Relaxed point defects in Na3ErV2O8 (P21/c)

Each is one defect in a periodic cell, named by the atoms that it adds and removes. Nearby atoms may have rearranged, and its site needn't be the most stable one. Unless it was free, the lattice is the bulk crystal's, which may come from another functional.

Ge in place of one Na atom (Er8GeNa23O64V16, charge +3), relaxed in r2SCAN:
112
Lattice="0.3869 9.7011 7.142 -0.3869 9.7011 -7.142 -10.543 0 7.1592" pbc="T T T"
O -0.67 8.558 -5.821
O -1.96 10.857 -3.965
O -3.932 8.404 -3.259
O -1.265 8.388 -2.243
Na -0.149 15.725 -2.183
Na -0.15 6.244 -2.138
V -2.921 7.941 -1.937
O -5.209 11.07 -1.857
O -3.167 6.229 -1.703
Na -2.724 11.056 -1.474
O -1.645 3.494 -1.355
O -1.653 13.185 -1.417
O -3.45 8.779 -0.593
O -4.572 13.259 -0.199
Na -0.139 9.528 -0.135
Er -2.754 4.878 -0.01
Er -2.761 14.5 -0.018
O -0.867 15.741 0.1
O -6.379 6.171 0.233
O -0.929 6.157 0.174
Na -5.266 9.899 0.177
O -7.367 10.574 0.667
O -1.861 10.713 0.723
Na -8.032 8.318 1.427
V -0.001 16.418 1.396
O -3.786 6.079 1.525
O -3.786 15.845 1.457
V -5.454 6.598 1.636
V -0.039 6.624 1.571
Na -2.773 8.308 1.562
V -5.468 16.3 1.637
O -2.272 3.349 1.657
O -7.726 13.151 1.722
O -2.29 13.236 1.745
Na -2.834 17.957 1.694
V -2.404 1.646 1.794
O -5.548 8.321 1.899
O -0.342 8.335 1.889
O -4.036 1.141 1.99
V -7.977 11.441 1.968
V -2.519 11.527 2.019
Na -5.249 3.442 2.074
O -9.662 11.05 2.125
Na -5.294 13.185 2.107
O -4.186 11.041 2.164
O -0.663 15.85 2.815
O -0.634 5.748 2.869
O -6.138 5.812 2.936
O -6.066 15.478 2.963
O -7.108 10.941 3.379
O -1.616 11.068 3.435
Na -2.671 14.791 3.414
Na -2.614 4.9 3.466
Er 0.106 9.743 3.477
Er -10.626 9.69 3.555
Er -5.272 9.728 3.614
O -8.915 8.321 3.656
Na -7.86 14.369 3.725
Na -7.858 4.585 3.779
O -3.261 8.616 3.982
O -4.464 3.914 4.227
O -4.393 13.554 4.239
O -9.929 3.665 4.291
O -9.896 13.58 4.279
O -6.333 8.336 4.972
Na -5.277 6.203 5.069
V -8.014 7.877 5.085
Na -5.285 16.015 5.107
O -6.593 18.247 5.073
V -8.204 17.685 5.214
O -10.321 11.022 5.263
O -8.231 6.179 5.407
O -2.702 6.27 5.406
V -2.506 7.98 5.37
O -4.885 11.071 5.351
O -8.282 15.988 5.45
V -5.075 3.08 5.543
O -0.74 8.585 5.477
Na -2.52 11.232 5.559
V -10.522 12.737 5.582
V -5.082 12.799 5.556
Na -7.703 1.35 5.681
V -10.554 3.004 5.685
O -6.754 3.523 5.719
Na -7.85 11.067 5.689
O -6.754 13.292 5.665
O -8.675 8.719 6.369
O -9.062 18.507 6.557
O -3.232 8.633 6.696
Ge 0.146 9.501 6.828
O -4.181 13.284 6.948
O -9.663 3.61 7
O -9.601 13.219 6.961
Na -5.197 9.614 7.114
Er -7.785 4.869 7.192
Er -7.78 14.53 7.174
O -5.97 6.117 7.381
O -1.226 10.569 7.517
O -7.063 10.615 7.83
O -8.907 6.237 8.532
Na -7.796 8.324 8.536
O -8.906 15.949 8.467
O -7.373 13.183 8.877
O -5.332 8.309 9.043
V -7.618 11.479 9.147
Na -10.385 13.158 9.233
Na -10.335 3.501 9.305
O -9.288 11.052 9.419
O -6.659 11.038 10.509
Er -4.905 9.712 10.72
O -8.673 8.391 10.955
O -9.946 10.86 12.753

Ge in place of one Na atom (Er8GeNa23O64V16, charge +1), loosely relaxed in r2SCAN:
112
Lattice="0.3869 9.7011 7.142 -0.3869 9.7011 -7.142 -10.543 0 7.1592" pbc="T T T"
O -0.69 8.235 -5.188
O -2.01 10.931 -3.897
O -3.838 8.457 -3.322
Na -0.166 6.194 -2.092
O -1.246 8.377 -2.119
Na -0.163 15.804 -2.103
V -2.927 7.948 -1.947
O -5.217 11.084 -1.83
O -3.186 6.235 -1.723
Na -2.733 11.096 -1.543
O -1.639 3.527 -1.417
O -1.662 13.22 -1.403
O -3.536 8.762 -0.622
Na -0.14 9.541 -0.153
O -4.576 13.297 -0.196
Er -2.757 4.863 -0.016
Er -2.74 14.554 -0.013
O -0.914 6.099 0.192
O -6.384 6.16 0.228
Na -5.307 9.909 0.177
O -0.906 15.806 0.221
O -1.925 10.685 0.644
O -7.397 10.593 0.699
Na -8.158 8.341 1.416
O -3.784 6.174 1.456
Na -2.747 8.336 1.51
O -3.785 15.872 1.459
V -5.462 6.637 1.612
V -0.023 6.616 1.573
V -5.463 16.323 1.628
V -0.006 16.253 1.632
Na -2.694 18.008 1.575
O -2.333 3.499 1.722
O -7.718 13.173 1.725
O -2.342 13.201 1.718
O -0.326 8.333 1.812
V -2.561 1.784 1.907
O -5.637 8.351 1.878
V -7.98 11.468 2.008
V -2.549 11.492 1.964
O -4.228 1.331 2.121
Na -5.293 3.503 2.099
O -4.22 11.024 2.142
Na -5.297 13.193 2.09
Na 0.114 13.155 2.119
O -9.652 11.076 2.22
O -6.082 5.832 2.938
O -0.617 5.8 2.907
O -0.578 15.365 2.934
O -6.078 15.517 2.958
O -1.618 11.016 3.35
Er 0.159 9.713 3.432
O -7.075 10.996 3.405
Na -2.632 4.979 3.458
Na -2.655 14.688 3.47
Er -5.269 0.019 3.587
Na -7.964 4.803 3.622
Er -10.715 9.692 3.571
Er -5.282 9.714 3.617
Na -7.89 14.393 3.698
O -8.876 8.426 3.752
O -3.339 8.542 3.861
O -4.458 3.932 4.241
O -4.461 13.588 4.233
O -9.868 3.758 4.283
O -9.91 13.591 4.279
O -6.317 8.351 5.012
O -6.432 18.081 4.961
Na -5.254 6.228 5.088
Na -5.248 15.975 5.097
V -8.083 17.619 5.093
V -8.002 7.919 5.151
V -2.487 7.971 5.236
O -0.755 8.504 5.18
O -10.334 11.055 5.316
O -4.839 11.077 5.334
O -8.25 6.208 5.421
O -2.712 6.259 5.384
O -8.276 15.93 5.417
V -10.536 3.028 5.618
V -5.077 3.098 5.553
Na -2.463 11.19 5.551
V -10.533 12.765 5.596
V -5.101 12.793 5.555
Na -7.771 1.353 5.7
O -6.756 3.525 5.721
Na -7.879 11.05 5.711
O -6.779 13.239 5.7
O -8.8 18.492 6.402
O -8.64 8.748 6.458
O -3.149 8.688 6.575
Ge 0.239 9.518 6.774
O -4.207 13.31 6.938
O -9.642 3.54 6.985
O -9.623 13.258 6.981
Er -7.803 4.856 7.17
Na -5.038 9.749 7.206
Er -7.809 14.55 7.179
O -5.981 6.12 7.385
O -1.595 10.738 7.648
O -7.002 10.64 7.834
O -8.894 6.215 8.538
Na -7.742 8.323 8.56
O -8.861 15.896 8.578
O -7.33 13.189 8.884
O -5.301 8.335 9.014
V -7.598 11.483 9.148
Na -10.419 3.461 9.315
O -9.282 11.075 9.336
O -6.713 10.981 10.541
O -8.583 8.381 10.843
O -9.955 10.935 12.546

Ge in place of one Na atom (Er8GeNa23O64V16, charge -1), loosely relaxed in r2SCAN:
112
Lattice="0.3869 9.7011 7.142 -0.3869 9.7011 -7.142 -10.543 0 7.1592" pbc="T T T"
O -0.623 8.365 -5.241
O -1.892 10.982 -4.056
Er -5.664 9.71 -3.499
O -3.832 8.497 -3.296
Na -0.142 6.251 -2.108
O -1.25 8.379 -2.08
Na -0.282 15.712 -2.026
V -2.934 7.974 -1.912
O -3.189 6.246 -1.745
O -5.616 11.055 -1.75
O -1.677 3.528 -1.476
Ge -2.283 11.545 -1.458
O -1.661 13.365 -1.255
O -3.559 8.672 -0.533
Er -2.746 4.864 -0.055
O -4.72 13.357 -0.122
Er -2.86 14.614 0.031
O -6.408 6.073 0.233
O -0.914 6.108 0.2
Na -10.852 9.851 0.164
Na -5.294 9.885 0.157
O -1.051 15.914 0.267
O -1.867 10.885 0.483
O -7.372 10.643 0.642
O -3.809 6.165 1.416
Na -8.204 8.323 1.473
Na -2.676 8.269 1.525
O -3.84 15.928 1.534
Na -2.677 18.052 1.52
V -5.491 6.596 1.595
V -0.03 6.63 1.589
V -0.048 16.364 1.605
O -2.35 3.514 1.672
O -7.782 13.165 1.728
V -5.528 16.336 1.668
V -2.564 1.785 1.844
O -0.275 8.352 1.81
O -2.396 13.24 1.785
O -5.736 8.308 1.856
V -2.541 11.52 1.921
V -7.994 11.443 1.968
O -4.221 1.284 2.137
Na 0.072 3.372 2.063
Na -5.314 3.453 2.089
O -9.651 10.954 2.114
O -4.185 10.975 2.088
Na -5.365 13.156 2.147
O -6.061 5.769 2.935
O -0.684 5.852 2.915
O -0.612 15.519 2.94
O -6.162 15.491 2.966
O -1.617 10.945 3.254
O -7.039 10.959 3.324
Na -2.67 4.939 3.456
Na -2.618 14.706 3.507
Er -5.27 9.653 3.577
Na -8.143 14.524 3.569
Na -7.893 4.692 3.689
Er -10.688 9.754 3.732
O -8.918 8.367 3.812
O -3.428 8.443 3.764
O -4.452 3.804 4.236
O -9.909 3.865 4.219
O -10.082 13.476 4.168
O -4.434 13.59 4.227
O -6.329 8.347 4.996
O -0.888 8.308 4.969
O -6.387 17.981 4.956
Na -5.31 6.175 5.105
Na -5.278 15.911 5.092
V -8.002 7.875 5.184
V -2.562 7.906 5.161
V -8.062 17.583 5.153
O -9.743 10.969 5.257
O -4.861 11.059 5.298
O -8.232 6.16 5.411
O -2.871 6.2 5.389
O -8.337 15.876 5.425
V -10.547 3.071 5.543
Na -2.386 11.095 5.518
V -10.484 12.584 5.545
V -5.073 12.782 5.545
Na -7.749 1.334 5.644
V -5.128 3.075 5.586
Na -7.587 11 5.623
O -6.782 3.636 5.658
O -6.738 13.236 5.702
O -8.606 8.617 6.548
O -3.172 8.712 6.491
O -8.66 18.448 6.457
O -9.66 3.57 6.942
O -4.181 13.268 6.937
O -9.666 13.215 6.981
Er -7.836 4.851 7.18
Na -10.357 9.859 7.24
Er -7.895 14.502 7.151
Na -4.981 9.78 7.262
O -6.026 6.16 7.405
O -1.619 10.727 7.603
O -6.996 10.635 7.788
O -8.932 15.904 8.504
O -8.899 6.169 8.613
Na -7.758 8.301 8.653
O -7.383 13.161 8.885
O -5.371 8.343 9.058
V -7.645 11.445 9.1
Na -10.404 13.21 9.236
O -9.321 10.989 9.264
O -6.768 10.923 10.481
Er -10.338 9.655 10.744
O -8.544 8.39 10.888
O -9.943 11.055 12.445

Ge in place of one Na atom (Er8GeNa23O64V16, atomic moments summing to 0.9 μB), loosely relaxed in r2SCAN:
112
Lattice="0.3869 9.7011 7.142 -0.3869 9.7011 -7.142 -10.543 0 7.1592" pbc="T T T"
O -0.706 8.306 -5.346
O -1.969 10.895 -4.028
Er -0.211 9.615 -3.583
Er -5.656 9.715 -3.512
O -3.886 8.409 -3.306
Na -0.157 6.163 -2.156
O -1.276 8.255 -2.202
Na -0.135 15.932 -2.154
V -2.953 7.886 -1.946
O -3.197 6.164 -1.774
O -0.312 10.999 -1.784
O -5.526 11.066 -1.759
Ge -2.252 11.21 -1.452
O -1.631 3.512 -1.432
O -1.77 13.067 -1.313
O -3.541 8.581 -0.546
O -4.625 13.302 -0.178
Er -2.788 14.561 -0.05
Er -2.712 4.856 -0.042
Na -5.391 9.719 0.044
O -0.912 15.77 0.13
O -0.896 6.133 0.177
O -6.328 6.085 0.262
O -1.92 10.766 0.516
O -7.382 10.598 0.753
Na -8.144 8.319 1.439
O -3.749 6.14 1.479
Na -2.668 8.303 1.529
O -3.782 15.878 1.451
V -0.026 16.301 1.52
V -5.425 6.604 1.636
V -0.016 6.643 1.571
V -5.462 16.332 1.634
Na -2.731 18.033 1.556
O -2.32 3.484 1.684
O -7.738 13.172 1.75
O -2.336 13.206 1.727
V -2.571 1.765 1.84
O -0.274 8.357 1.838
O -5.661 8.318 1.87
V -2.532 11.508 1.937
O -4.241 1.302 2.116
Na 0.105 3.43 2.143
Na -5.274 3.475 2.072
O -4.181 11.03 2.144
V -7.987 11.465 2.052
Na -5.322 13.17 2.093
O -9.649 11.035 2.27
O -0.608 15.45 2.839
O -0.645 5.82 2.884
O -6.034 5.801 2.971
O -6.064 15.507 2.958
O -1.579 10.967 3.258
Na -2.686 4.981 3.406
O -7.064 11 3.439
Na -2.668 14.729 3.408
Er -5.267 9.69 3.589
Na -7.975 14.521 3.62
O -8.913 8.383 3.713
Na -7.832 4.699 3.766
O -3.407 8.485 3.806
O -4.438 3.801 4.22
O -9.927 13.617 4.225
O -4.422 13.557 4.202
O -9.866 3.906 4.29
O -6.351 8.34 4.949
O -0.857 8.385 5.035
O -6.341 18.048 5.021
Na -5.273 6.237 5.129
V -8.031 7.944 5.133
Na -5.258 15.932 5.1
V -2.534 7.92 5.183
V -8.011 17.602 5.17
O -4.83 11.052 5.325
O -2.792 6.196 5.356
O -8.275 6.255 5.476
Na -2.369 11.137 5.489
V -5.048 12.777 5.54
O -8.213 15.895 5.46
V -10.502 3.068 5.593
V -5.123 3.085 5.567
V -10.448 12.84 5.621
Na -7.759 1.333 5.739
O -6.775 3.645 5.682
Na -7.643 11.045 5.721
O -6.715 13.231 5.721
O -8.629 8.867 6.403
O -3.18 8.651 6.532
O -8.66 18.441 6.466
O -4.15 13.277 6.924
O -9.63 3.551 7.005
Na 0.254 9.593 7.03
O -9.519 13.16 7.058
Er -7.832 4.863 7.2
Er -7.78 14.523 7.2
Na -10.37 9.9 7.348
Na -4.88 9.889 7.333
O -5.998 6.141 7.403
O -1.647 10.7 7.598
O -6.948 10.646 7.847
O -8.889 15.92 8.502
O -8.876 6.232 8.58
Na -7.716 8.327 8.56
O -7.317 13.172 8.946
O -5.306 8.34 9.028
V -7.609 11.46 9.153
O -9.293 11.009 9.277
Na -10.365 13.2 9.319
O -6.777 10.916 10.551
Er -10.294 9.67 10.745
O -8.522 8.354 10.901
O -9.891 11.061 12.444

Ge in place of one Na atom (Er8GeNa23O64V16, charge +2, atomic moments summing to 0.9 μB), loosely relaxed in r2SCAN:
112
Lattice="0.3869 9.7011 7.142 -0.3869 9.7011 -7.142 -10.543 0 7.1592" pbc="T T T"
O -0.671 8.46 -5.663
O -1.998 10.849 -3.958
O -3.898 8.423 -3.281
Na -0.13 6.194 -2.151
O -1.254 8.355 -2.226
Na -0.14 15.751 -2.164
V -2.922 7.928 -1.947
O -5.2 11.071 -1.843
O -3.192 6.219 -1.716
Na -2.726 11.069 -1.535
O -1.654 3.512 -1.381
O -1.654 13.19 -1.417
O -3.465 8.757 -0.602
Na -0.181 9.481 -0.189
O -4.575 13.282 -0.207
Er -2.749 4.871 -0.013
Er -2.748 14.519 -0.026
O -0.869 15.747 0.118
O -6.38 6.156 0.248
O -0.93 6.156 0.17
Na -5.277 9.887 0.171
O -7.369 10.576 0.688
O -1.887 10.703 0.666
Na -8.077 8.314 1.411
O -3.778 6.105 1.512
O -3.783 15.85 1.456
V -0.002 16.36 1.458
V -5.45 6.606 1.639
V -0.035 6.627 1.566
Na -2.765 8.319 1.557
V -5.464 16.303 1.636
O -2.294 3.389 1.671
O -7.714 13.156 1.726
O -2.305 13.222 1.725
Na -2.794 17.97 1.661
V -2.479 1.681 1.82
O -5.563 8.328 1.896
O -0.334 8.337 1.871
O -4.13 1.21 2.032
V -7.97 11.449 1.991
V -2.526 11.51 1.978
Na -5.256 3.436 2.074
O -4.195 11.029 2.144
Na -5.285 13.185 2.089
O -9.651 11.062 2.167
O -0.648 15.683 2.842
O -0.627 5.759 2.871
O -6.106 5.825 2.956
O -6.063 15.482 2.962
O -7.088 10.96 3.397
O -1.619 11.04 3.382
Na -2.662 14.738 3.435
Na -2.628 4.935 3.455
Er -10.669 9.668 3.521
Er 0.131 9.735 3.496
Er -5.294 0.008 3.592
Er -5.262 9.726 3.619
Na -7.861 4.639 3.748
O -8.915 8.339 3.679
Na -7.852 14.352 3.734
O -3.263 8.613 3.962
O -4.464 3.912 4.225
O -4.419 13.548 4.227
O -9.931 3.804 4.276
O -9.9 13.574 4.273
O -6.334 8.35 4.977
O -6.522 18.179 5.044
Na -5.261 6.229 5.095
V -8.012 7.892 5.1
Na -5.288 16.015 5.111
V -8.154 17.644 5.181
O -10.347 11.019 5.251
O -8.22 6.191 5.415
O -2.684 6.275 5.394
V -2.487 7.992 5.354
O -4.856 11.064 5.357
O -8.266 15.941 5.436
V -5.077 3.082 5.543
O -0.741 8.616 5.467
Na -2.481 11.215 5.54
V -10.546 3.053 5.633
V -10.527 12.731 5.576
V -5.084 12.789 5.554
Na -7.758 1.343 5.71
O -6.756 3.517 5.719
Na -7.877 11.048 5.71
O -6.76 13.257 5.68
O -8.668 8.732 6.39
O -8.958 18.459 6.517
O -3.237 8.629 6.677
Ge 0.193 9.57 6.883
O -4.189 13.298 6.941
O -9.651 3.596 6.983
O -9.597 13.2 6.957
Er -7.792 4.86 7.188
Na -5.136 9.693 7.186
Er -7.791 14.524 7.175
O -5.971 6.113 7.385
O -1.384 10.585 7.558
O -7.064 10.614 7.853
O -8.905 6.237 8.521
O -8.891 15.916 8.5
Na -7.791 8.33 8.552
O -7.345 13.184 8.887
O -5.326 8.311 9.044
V -7.617 11.484 9.17
Na -10.366 3.485 9.3
Na -10.397 13.192 9.251
O -9.29 11.085 9.435
O -6.678 11.022 10.54
O -8.646 8.384 10.928
O -9.943 10.949 12.626

Ge in place of one Na atom (Er8GeNa23O64V16, charge -2, atomic moments summing to 0.9 μB), loosely relaxed in r2SCAN:
112
Lattice="0.3869 9.7011 7.142 -0.3869 9.7011 -7.142 -10.543 0 7.1592" pbc="T T T"
O -0.623 8.378 -5.244
O -1.888 10.943 -4.116
Er -5.659 9.709 -3.491
O -3.832 8.486 -3.313
Na -0.136 6.246 -2.101
O -1.251 8.362 -2.09
Na -0.3 15.696 -2.022
V -2.934 7.966 -1.926
O -3.191 6.238 -1.75
O -5.623 11.055 -1.744
O -1.668 3.533 -1.462
Ge -2.286 11.557 -1.4
O -1.642 13.378 -1.249
O -3.57 8.658 -0.552
Er -2.746 4.868 -0.051
O -4.738 13.378 -0.131
Er -2.838 14.594 0.072
O -6.403 6.066 0.229
O -0.908 6.101 0.193
Na -10.859 9.852 0.162
Na -5.263 9.914 0.175
O -1.041 15.932 0.274
O -1.802 10.94 0.412
O -7.373 10.626 0.653
O -3.801 6.173 1.416
Na -8.196 8.327 1.467
Na -2.687 8.327 1.525
O -3.848 15.955 1.532
Na -2.67 18.053 1.514
V -5.49 6.593 1.592
V -0.031 6.628 1.587
V -0.039 16.378 1.609
O -2.345 3.509 1.669
O -7.757 13.16 1.727
V -5.534 16.347 1.664
V -2.567 1.775 1.816
O -5.747 8.298 1.845
O -0.272 8.345 1.805
O -2.34 13.304 1.77
V -2.549 11.537 1.92
V -7.991 11.439 1.973
O -4.226 1.276 2.129
Na 0.066 3.373 2.059
Na -5.313 3.451 2.087
O -4.225 10.913 2.088
O -9.652 10.964 2.114
Na 0.089 13.188 2.076
Na -5.317 13.119 2.151
O -6.061 5.768 2.936
O -0.689 5.847 2.91
O -6.166 15.495 2.963
O -0.6 15.542 2.95
O -7.06 10.947 3.339
O -1.617 10.918 3.31
Na -2.672 4.932 3.462
Na -2.611 14.708 3.494
Er -5.25 9.667 3.555
Er 0.151 9.679 3.588
Na -8.146 14.524 3.563
Na -7.889 4.685 3.692
Er -10.69 9.761 3.74
O -8.932 8.359 3.808
O -3.445 8.405 3.776
O -10.077 13.471 4.149
O -4.472 3.803 4.224
O -9.909 3.866 4.218
O -4.432 13.601 4.245
O -6.397 17.97 4.937
O -6.346 8.337 4.986
O -0.891 8.282 4.974
Na -5.306 6.188 5.107
Na -5.282 15.904 5.088
V -8.077 17.582 5.143
V -8.011 7.871 5.18
V -2.569 7.889 5.172
O -9.737 10.96 5.258
O -4.869 11.063 5.309
O -8.233 6.152 5.41
O -2.87 6.187 5.397
O -8.355 15.873 5.422
V -10.54 3.072 5.547
Na -2.394 11.102 5.484
V -10.469 12.589 5.54
V -5.133 3.077 5.583
Na -7.574 10.988 5.624
V -5.074 12.786 5.558
Na -7.749 1.32 5.653
O -6.793 3.626 5.655
O -6.741 13.232 5.714
O -8.616 8.61 6.549
O -3.182 8.7 6.501
O -8.663 18.448 6.455
O -9.653 3.576 6.947
O -9.656 13.219 6.994
O -4.183 13.272 6.953
Er -7.824 4.85 7.183
Na -10.36 9.875 7.246
Er -7.908 14.504 7.156
Na -4.958 9.809 7.286
O -6.033 6.174 7.399
O -1.634 10.727 7.563
O -6.993 10.636 7.791
O -8.92 15.922 8.505
O -8.898 6.165 8.615
Na -7.772 8.31 8.654
O -7.373 13.164 8.889
O -5.383 8.353 9.061
V -7.638 11.447 9.106
O -9.306 10.991 9.279
O -6.756 10.928 10.486
O -8.557 8.391 10.886
O -9.921 11.059 12.461

Ge in place of one Na atom (Er8GeNa23O64V16, charge +3), loosely relaxed in HSE06:
112
Lattice="0.3869 9.7011 7.142 -0.3869 9.7011 -7.142 -10.543 0 7.1592" pbc="T T T"
O -0.539 8.239 -5.356
O -3.849 8.283 -3.519
O -2.216 10.858 -3.131
O -1.264 8.111 -2.465
V -2.906 7.93 -2.16
Na -0.117 6.138 -2.113
Na -0.13 15.978 -2.127
O -4.63 11.25 -1.658
O -3.28 6.354 -1.595
V -0.133 12.668 -1.578
O -1.695 3.488 -1.353
Ge -2.833 11.037 -1.401
O -1.985 12.782 -1.357
O -3.305 9.198 -1.029
Na -5.576 9.541 -0.16
O -4.659 13.509 -0.072
Er -2.76 4.829 0.037
Na -10.907 9.708 0.035
Er -2.742 14.635 -0.016
O -0.846 15.736 0.138
O -6.388 6.054 0.245
O -0.946 6.114 0.206
O -2.045 10.828 0.259
O -7.401 10.669 0.62
O -1.729 0.844 1.313
O -3.81 15.91 1.378
Na -2.633 17.979 1.43
O -3.812 6.136 1.468
V -0.015 6.637 1.549
Na -8.194 8.276 1.491
Na -2.668 8.255 1.516
V 0.018 16.235 1.546
V -5.488 6.596 1.596
V -5.485 16.304 1.57
O -7.831 13.173 1.716
O -2.342 13.199 1.709
O -5.644 8.318 1.774
O -0.213 8.35 1.796
V -2.556 11.52 1.817
O -2.27 3.412 1.934
V -8.011 11.464 1.939
O -4.162 11.079 2.103
Na -5.358 3.501 2.164
O -9.683 11.024 2.152
Na -5.401 13.19 2.226
O -4.163 1.418 2.357
V -2.523 1.788 2.4
O -0.648 15.444 2.836
O -6.112 5.859 2.933
O -0.629 5.874 2.88
O -6.094 15.484 2.87
O -1.534 10.912 2.991
O -7.074 10.993 3.294
Na -8.147 4.99 3.43
Na -2.7 5.175 3.431
Er -10.72 9.645 3.494
Er -5.279 9.703 3.52
Na -8.148 14.615 3.495
Na -2.59 14.587 3.581
O -8.916 8.468 3.796
O -3.419 8.481 3.801
O -9.978 3.884 4.259
O -10.199 13.601 4.314
O -4.463 13.622 4.326
O -4.458 4.086 4.376
O -6.348 8.415 4.975
O -0.842 8.377 4.965
Na -5.259 6.315 5.054
Na -5.312 15.84 5.058
O -6.268 18.122 5.069
V -8.013 7.949 5.162
V -2.508 8.013 5.176
V -7.952 17.629 5.182
O -10.267 11.039 5.273
O -4.837 11.062 5.257
O -8.227 6.242 5.397
O -2.757 6.315 5.448
O -8.179 15.922 5.405
V -10.571 3.065 5.567
Na -7.781 11.048 5.617
V -5.059 12.746 5.6
Na -7.941 1.4 5.658
V -4.993 3.225 5.669
O -6.678 3.4 5.787
O -6.729 13.158 5.777
Na -2.49 11.133 5.984
O -8.602 8.747 6.481
O -3.049 8.881 6.493
O -8.611 18.415 6.47
O -9.628 3.551 6.907
Na -5.24 9.454 6.922
O -9.781 13.194 6.92
O -4.123 13.167 6.986
Er -7.817 4.844 7.115
Er -7.833 14.49 7.121
O -6.011 6.163 7.34
Na -10.315 9.95 7.36
O -6.94 10.644 7.846
O -8.906 6.139 8.547
Na -7.787 8.266 8.613
O -8.864 15.778 8.597
O -7.387 13.148 8.863
O -5.36 8.317 8.964
Na -10.325 3.538 9.177
V -7.544 11.451 9.152
O -9.206 10.99 9.311
Na -10.38 13.119 9.296
O -6.606 11.001 10.542
Er -4.929 9.583 10.622
Er -10.278 9.66 10.726
O -8.433 8.427 10.934
O -9.988 11.061 12.451

Ge in place of one Na atom (Er8GeNa23O64V16, charge +2, atomic moments summing to 0.9 μB), loosely relaxed in HSE06:
112
Lattice="0.3869 9.7011 7.142 -0.3869 9.7011 -7.142 -10.543 0 7.1592" pbc="T T T"
O -0.571 8.28 -5.32
O -3.836 8.313 -3.489
O -2.173 10.921 -3.374
O -1.266 8.178 -2.367
Na -0.123 6.165 -2.095
V -2.918 7.902 -2.121
Na -0.144 15.981 -2.106
O -4.746 11.148 -1.784
O -3.254 6.284 -1.645
O -1.681 3.484 -1.374
Ge -2.815 10.979 -1.436
O -1.85 12.885 -1.338
O -3.393 9.049 -0.925
Na -5.599 9.54 -0.152
O -4.592 13.387 -0.135
Er -2.743 4.823 0.026
Er -2.721 14.594 -0.014
Na -10.887 9.739 0.065
O -6.383 6.077 0.242
O -0.934 6.125 0.211
O -0.865 15.777 0.178
O -2.042 10.772 0.405
O -7.423 10.662 0.634
O -1.86 0.891 1.026
O -3.805 6.161 1.438
Na -2.676 8.313 1.415
O -3.813 15.881 1.387
Na -2.657 17.996 1.418
Na -8.179 8.292 1.511
V -5.478 6.607 1.593
V -0.007 6.64 1.56
V -5.477 16.31 1.581
V 0.008 16.276 1.576
O -7.816 13.165 1.729
O -2.309 13.199 1.723
O -2.267 3.449 1.849
O -5.67 8.323 1.791
O -0.202 8.352 1.808
V -2.551 11.514 1.891
V -8.023 11.458 1.956
Na -5.358 3.502 2.14
V -2.54 1.792 2.23
O -9.698 11.029 2.16
O -4.179 11.087 2.153
Na -5.384 13.189 2.185
O -4.195 1.434 2.292
O -6.088 5.844 2.926
O -0.621 5.873 2.888
O -6.097 15.493 2.879
O -0.638 15.48 2.873
O -1.56 10.938 3.125
O -7.097 10.961 3.308
Na -8.138 5.002 3.436
Na -2.693 5.134 3.414
Er -5.267 9.7 3.533
Na -8.158 14.657 3.472
Er -10.717 9.667 3.554
Na -2.578 14.564 3.584
O -8.91 8.447 3.814
O -3.427 8.437 3.77
O -9.964 3.896 4.259
O -4.465 4.025 4.329
O -10.109 13.625 4.306
O -4.481 13.606 4.301
O -6.338 8.397 4.989
O -0.865 8.385 4.983
Na -5.251 6.274 5.061
Na -5.314 15.84 5.055
O -6.287 18.13 5.059
V -8.001 7.94 5.179
V -2.529 7.973 5.155
V -7.962 17.635 5.192
O -10.268 11.054 5.299
O -4.848 11.056 5.276
O -8.216 6.232 5.41
O -2.746 6.269 5.427
O -8.174 15.927 5.41
V -10.556 3.073 5.567
V -4.994 3.148 5.616
Na -7.791 11.062 5.634
V -10.616 12.716 5.587
V -5.062 12.746 5.593
Na -7.93 1.395 5.657
O -6.672 3.401 5.793
O -6.725 13.165 5.795
Na -2.459 11.085 5.966
O -8.593 8.741 6.498
O -3.125 8.809 6.462
O -8.612 18.408 6.495
O -9.63 3.569 6.917
O -9.723 13.234 6.943
Na -5.252 9.467 6.951
O -4.123 13.191 6.966
Er -7.803 4.836 7.124
Er -7.833 14.508 7.132
O -5.996 6.148 7.348
Na -10.343 9.941 7.35
O -6.964 10.651 7.851
O -8.895 6.143 8.558
Na -7.787 8.288 8.647
O -8.871 15.818 8.604
O -7.389 13.158 8.879
O -5.328 8.322 8.983
Na -10.348 3.54 9.211
V -7.562 11.459 9.161
O -9.225 11.004 9.324
Na -10.385 13.143 9.284
O -6.629 10.995 10.543
Er -4.887 9.639 10.659
Er -10.307 9.675 10.742
O -8.464 8.428 10.955
O -9.945 11.071 12.458
